Relaxed structures from a DFT study of cyclo[C(CH2CH3)CH2CH2CHCH] adsorbed on Co(0001)

They can include metastable forms and reference structures, such as a clean host or a free molecule. Learned potentials proposed many of the starting structures, and made any amorphous part.

A slab (C7Co64H11, net moment 102.8 μB), relaxed in rev-vdW-DF2 with the first 32 atoms held:
82
Lattice="9.913 0 0 -4.9565 8.5849 0 0 0 25" pbc="T T F"
Co 0 1.431 6
Co 2.478 1.431 6
Co 4.957 1.431 6
Co 7.435 1.431 6
Co -1.239 3.577 6
Co 1.239 3.577 6
Co 3.717 3.577 6
Co 6.196 3.577 6
Co -2.478 5.723 6
Co 0 5.723 6
Co 2.478 5.723 6
Co 4.957 5.723 6
Co -3.717 7.87 6
Co -1.239 7.87 6
Co 1.239 7.87 6
Co 3.717 7.87 6
Co 1.239 0.715 8.001
Co 3.717 0.715 8.001
Co 6.196 0.715 8.001
Co 8.674 0.715 8.001
Co 0 2.862 8.001
Co 2.478 2.862 8.001
Co 4.957 2.862 8.001
Co 7.435 2.862 8.001
Co -1.239 5.008 8.001
Co 1.239 5.008 8.001
Co 3.717 5.008 8.001
Co 6.196 5.008 8.001
Co -2.478 7.154 8.001
Co 0 7.154 8.001
Co 2.478 7.154 8.001
Co 4.957 7.154 8.001
Co 2.486 1.429 10.031
Co 4.969 1.423 10.036
Co 1.242 3.575 10.03
Co 3.72 3.578 10.027
Co 6.216 3.568 10.044
Co -2.47 5.722 10.032
Co 0.005 5.722 10.037
Co 2.483 5.721 10.031
Co 4.962 5.72 10.038
Co -3.709 7.863 10.03
Co -1.232 7.866 10.034
Co 1.245 7.874 10.042
Co -0.013 1.415 10.051
Co 7.453 1.428 10.052
Co -1.247 3.564 10.05
Co 3.726 7.883 10.056
Co 4.924 2.881 11.943
Co 1.257 0.704 11.956
Co 3.715 0.712 11.972
Co 6.182 0.708 12.005
Co 0.033 2.865 11.96
Co 2.488 2.862 11.969
Co -1.233 5.014 11.968
Co 1.245 5.014 11.974
Co 3.717 5.01 11.974
Co 6.197 5.009 11.969
Co 0 7.149 11.977
Co 2.484 7.132 11.961
Co -2.462 7.152 11.969
Co 4.968 7.155 11.973
Co 8.694 0.716 12.121
Co 7.419 2.888 12.063
C 7.29 1.513 13.738
H 6.376 0.867 13.903
H 0.303 2.5 13.995
C 8.603 0.961 14.13
C 7.206 2.936 14.057
H 5.311 7.138 14.214
H 6.229 3.339 14.352
H 2.876 7.584 14.593
C -0.502 2.152 14.691
H -1.098 4.285 14.764
C -1.519 3.284 14.942
C 3.626 8.292 14.992
C 4.959 7.578 15.171
H -4.159 8.257 15.516
H 0.049 1.868 15.602
H 4.87 6.752 15.892
H 8.213 0.015 15.994
H -1.859 3.258 15.996

A slab (C7Co64H11, net moment 102.7 μB), relaxed in rev-vdW-DF2 with the first 32 atoms held:
82
Lattice="9.913 0 0 -4.9565 8.5849 0 0 0 25" pbc="T T F"
Co 0 1.431 6
Co 2.478 1.431 6
Co 4.957 1.431 6
Co 7.435 1.431 6
Co -1.239 3.577 6
Co 1.239 3.577 6
Co 3.717 3.577 6
Co 6.196 3.577 6
Co -2.478 5.723 6
Co 0 5.723 6
Co 2.478 5.723 6
Co 4.957 5.723 6
Co -3.717 7.87 6
Co -1.239 7.87 6
Co 1.239 7.87 6
Co 3.717 7.87 6
Co 1.239 0.715 8.001
Co 3.717 0.715 8.001
Co 6.196 0.715 8.001
Co 8.674 0.715 8.001
Co 0 2.862 8.001
Co 2.478 2.862 8.001
Co 4.957 2.862 8.001
Co 7.435 2.862 8.001
Co -1.239 5.008 8.001
Co 1.239 5.008 8.001
Co 3.717 5.008 8.001
Co 6.196 5.008 8.001
Co -2.478 7.154 8.001
Co 0 7.154 8.001
Co 2.478 7.154 8.001
Co 4.957 7.154 8.001
Co 0.008 1.431 10.034
Co 2.503 1.421 10.045
Co -1.234 3.574 10.036
Co 1.242 3.576 10.034
Co 3.723 3.57 10.027
Co 6.201 3.57 10.037
Co -2.471 5.716 10.03
Co 0.006 5.727 10.041
Co 2.484 5.72 10.031
Co 4.965 5.72 10.029
Co -3.71 7.868 10.021
Co -1.228 7.873 10.04
Co 3.724 7.868 10.029
Co 4.971 1.407 10.062
Co 7.425 1.418 10.061
Co 1.242 7.877 10.061
Co -2.498 7.141 11.947
Co 1.251 0.714 11.961
Co 8.697 0.722 11.969
Co 0.002 2.87 11.977
Co 2.462 2.869 11.957
Co 4.956 2.888 11.963
Co 7.444 2.866 11.974
Co -1.241 5.003 11.977
Co 1.243 5.005 11.972
Co 3.724 5.011 11.962
Co 6.205 5.013 11.973
Co -0.014 7.146 12.005
Co 2.512 7.131 11.963
Co 4.972 7.147 11.956
Co 3.711 0.746 12.061
Co 6.252 0.707 12.13
C 0.036 8.505 13.763
H -0.12 7.4 13.925
C 3.888 0.843 14.045
H 4.459 2.994 13.958
C 6.278 0.499 14.162
H 9.123 0.662 14.229
H 2.52 7.263 14.153
H 2.979 0.438 14.504
C 4.495 2.111 14.651
H 6.653 2.587 14.819
C 2.35 8.162 14.79
C 5.955 1.751 14.982
C 8.64 0.229 15.13
H 3.927 2.457 15.53
H 4.387 8.079 15.55
H 1.902 7.762 15.726
H 8.519 1.05 15.853
H 6.031 1.47 16.053

A slab (C7Co64H11, net moment 102.8 μB), relaxed in rev-vdW-DF2 with the first 32 atoms held:
82
Lattice="9.913 0 0 -4.9565 8.5849 0 0 0 25" pbc="T T F"
Co 0 1.431 6
Co 2.478 1.431 6
Co 4.957 1.431 6
Co 7.435 1.431 6
Co -1.239 3.577 6
Co 1.239 3.577 6
Co 3.717 3.577 6
Co 6.196 3.577 6
Co -2.478 5.723 6
Co 0 5.723 6
Co 2.478 5.723 6
Co 4.957 5.723 6
Co -3.717 7.87 6
Co -1.239 7.87 6
Co 1.239 7.87 6
Co 3.717 7.87 6
Co 1.239 0.715 8.001
Co 3.717 0.715 8.001
Co 6.196 0.715 8.001
Co 8.674 0.715 8.001
Co 0 2.862 8.001
Co 2.478 2.862 8.001
Co 4.957 2.862 8.001
Co 7.435 2.862 8.001
Co -1.239 5.008 8.001
Co 1.239 5.008 8.001
Co 3.717 5.008 8.001
Co 6.196 5.008 8.001
Co -2.478 7.154 8.001
Co 0 7.154 8.001
Co 2.478 7.154 8.001
Co 4.957 7.154 8.001
Co 0.007 1.427 10.038
Co 2.496 1.417 10.046
Co 4.965 1.417 10.049
Co 7.426 1.416 10.05
Co -1.234 3.573 10.03
Co 1.241 3.574 10.028
Co 3.731 3.57 10.038
Co 6.195 3.571 10.042
Co -2.474 5.72 10.038
Co 0.004 5.722 10.03
Co 2.485 5.717 10.032
Co 4.964 5.719 10.036
Co -3.712 7.864 10.036
Co 1.247 7.886 10.049
Co 3.728 7.864 10.03
Co -1.231 7.883 10.052
Co 2.448 2.878 11.947
Co 1.234 0.714 11.975
Co 8.679 0.706 11.966
Co 0 2.859 11.976
Co 4.961 2.876 12.005
Co 7.46 2.865 11.958
Co -1.241 4.998 11.972
Co 1.246 4.998 11.967
Co 3.721 5.011 11.974
Co 6.2 5.012 11.978
Co -2.48 7.147 11.969
Co 0.016 7.121 11.961
Co 2.503 7.146 11.957
Co 4.965 7.145 11.978
Co 3.686 0.72 12.068
Co 6.2 0.69 12.101
C 4.846 1.501 13.753
H 4.965 2.611 13.92
H 0.437 7.044 13.924
C 5.968 0.612 14.106
C 3.566 0.871 14.067
H 2.735 1.518 14.372
H 7.5 2.105 14.4
C 0.372 7.903 14.647
H -1.78 7.388 14.768
H 7.97 0.478 14.896
C 7.127 1.191 14.901
C -1.102 8.239 14.937
H 0.913 7.519 15.527
H -1.216 8.543 15.996
C 6.74 1.544 16.346
H 5.932 2.291 16.365
H 6.397 0.66 16.906
H 7.603 1.964 16.882

A slab (C7Co64H11, net moment 102.7 μB), relaxed in rev-vdW-DF2 with the first 32 atoms held:
82
Lattice="9.913 0 0 -4.9565 8.5849 0 0 0 25" pbc="T T F"
Co 0 1.431 6
Co 2.478 1.431 6
Co 4.957 1.431 6
Co 7.435 1.431 6
Co -1.239 3.577 6
Co 1.239 3.577 6
Co 3.717 3.577 6
Co 6.196 3.577 6
Co -2.478 5.723 6
Co 0 5.723 6
Co 2.478 5.723 6
Co 4.957 5.723 6
Co -3.717 7.87 6
Co -1.239 7.87 6
Co 1.239 7.87 6
Co 3.717 7.87 6
Co 1.239 0.715 8.001
Co 3.717 0.715 8.001
Co 6.196 0.715 8.001
Co 8.674 0.715 8.001
Co 0 2.862 8.001
Co 2.478 2.862 8.001
Co 4.957 2.862 8.001
Co 7.435 2.862 8.001
Co -1.239 5.008 8.001
Co 1.239 5.008 8.001
Co 3.717 5.008 8.001
Co 6.196 5.008 8.001
Co -2.478 7.154 8.001
Co 0 7.154 8.001
Co 2.478 7.154 8.001
Co 4.957 7.154 8.001
Co 0.006 1.433 10.04
Co 2.485 1.424 10.029
Co 4.965 1.429 10.032
Co 7.443 1.425 10.033
Co -1.229 3.584 10.048
Co 1.241 3.581 10.045
Co 3.727 3.577 10.026
Co 6.203 3.576 10.027
Co 2.471 5.713 10.05
Co 4.963 5.723 10.041
Co -3.715 7.867 10.037
Co -1.234 7.863 10.028
Co 1.244 7.864 10.036
Co 3.723 7.867 10.038
Co -2.453 5.712 10.053
Co 0.006 5.702 10.056
Co 2.515 2.837 11.945
Co 1.247 0.711 11.976
Co 3.722 0.721 11.967
Co 6.204 0.722 11.972
Co 8.674 0.711 11.977
Co 0.001 2.85 12.003
Co 4.964 2.859 11.968
Co 7.419 2.852 11.955
Co 3.733 5.008 11.975
Co 6.199 5.009 11.968
Co -2.492 7.16 11.961
Co -0.003 7.181 11.961
Co 2.491 7.158 11.97
Co 4.958 7.159 11.985
Co -1.238 5.036 12.095
Co 1.288 5.006 12.069
C 0.112 4.196 13.747
H -0.002 3.084 13.909
H -0.454 7.231 13.932
C 1.389 4.827 14.068
C -1.015 5.076 14.102
H 7.367 3.576 14.373
H 2.221 4.181 14.371
C -0.384 6.37 14.652
H 1.766 6.894 14.779
C -2.174 4.484 14.886
H 6.894 5.196 14.889
C 1.092 6.04 14.943
H -0.928 6.745 15.535
H 1.203 5.731 16.001
H -0.983 3.366 16.34
C -1.791 4.113 16.328
H 7.258 3.684 16.855
H -1.452 4.99 16.899

A slab (C7Co64H11, net moment 102.7 μB), relaxed in rev-vdW-DF2 with the first 32 atoms held:
82
Lattice="9.913 0 0 -4.9565 8.5849 0 0 0 25" pbc="T T F"
Co 0 1.431 6
Co 2.478 1.431 6
Co 4.957 1.431 6
Co 7.435 1.431 6
Co -1.239 3.577 6
Co 1.239 3.577 6
Co 3.717 3.577 6
Co 6.196 3.577 6
Co -2.478 5.723 6
Co 0 5.723 6
Co 2.478 5.723 6
Co 4.957 5.723 6
Co -3.717 7.87 6
Co -1.239 7.87 6
Co 1.239 7.87 6
Co 3.717 7.87 6
Co 1.239 0.715 8.001
Co 3.717 0.715 8.001
Co 6.196 0.715 8.001
Co 8.674 0.715 8.001
Co 0 2.862 8.001
Co 2.478 2.862 8.001
Co 4.957 2.862 8.001
Co 7.435 2.862 8.001
Co -1.239 5.008 8.001
Co 1.239 5.008 8.001
Co 3.717 5.008 8.001
Co 6.196 5.008 8.001
Co -2.478 7.154 8.001
Co 0 7.154 8.001
Co 2.478 7.154 8.001
Co 4.957 7.154 8.001
Co 0.005 1.429 10.037
Co 2.481 1.431 10.036
Co 4.961 1.424 10.028
Co 7.439 1.425 10.036
Co -1.232 3.571 10.031
Co 1.244 3.581 10.042
Co 3.723 3.574 10.031
Co 6.204 3.575 10.029
Co -2.471 5.724 10.025
Co 0.011 5.729 10.041
Co 4.964 5.722 10.026
Co -3.709 7.871 10.036
Co -1.215 7.86 10.047
Co 2.482 5.729 10.059
Co 1.251 7.848 10.061
Co 3.705 7.858 10.055
Co 1.24 0.721 11.984
Co 3.7 0.723 11.959
Co 6.196 0.743 11.964
Co 8.685 0.719 11.971
Co -0.002 2.858 11.979
Co 2.482 2.858 11.972
Co 4.965 2.864 11.96
Co 7.445 2.869 11.972
Co -1.256 4.999 11.951
Co 1.225 5 12.005
Co 3.755 4.987 11.961
Co 6.213 5.006 11.96
Co -2.472 7.153 11.97
Co 4.979 7.163 11.96
Co 2.533 7.14 12.116
Co -0.003 7.191 12.066
C 1.314 6.362 13.779
H 5.783 0.877 13.938
H 1.137 5.261 13.933
H 3.826 5.123 14.016
C 0.229 7.312 14.046
C 2.61 6.924 14.145
H -0.684 6.934 14.518
C 0.869 8.576 14.631
H 7.998 0.434 14.714
C 3.684 6.003 14.693
H 4.658 6.524 14.706
C 2.334 8.204 14.935
H 5.278 0.348 15.519
H 2.435 7.975 16.013
H 2.412 4.892 16.082
C 3.374 5.427 16.083
H 4.158 4.714 16.377
H 3.33 6.211 16.852
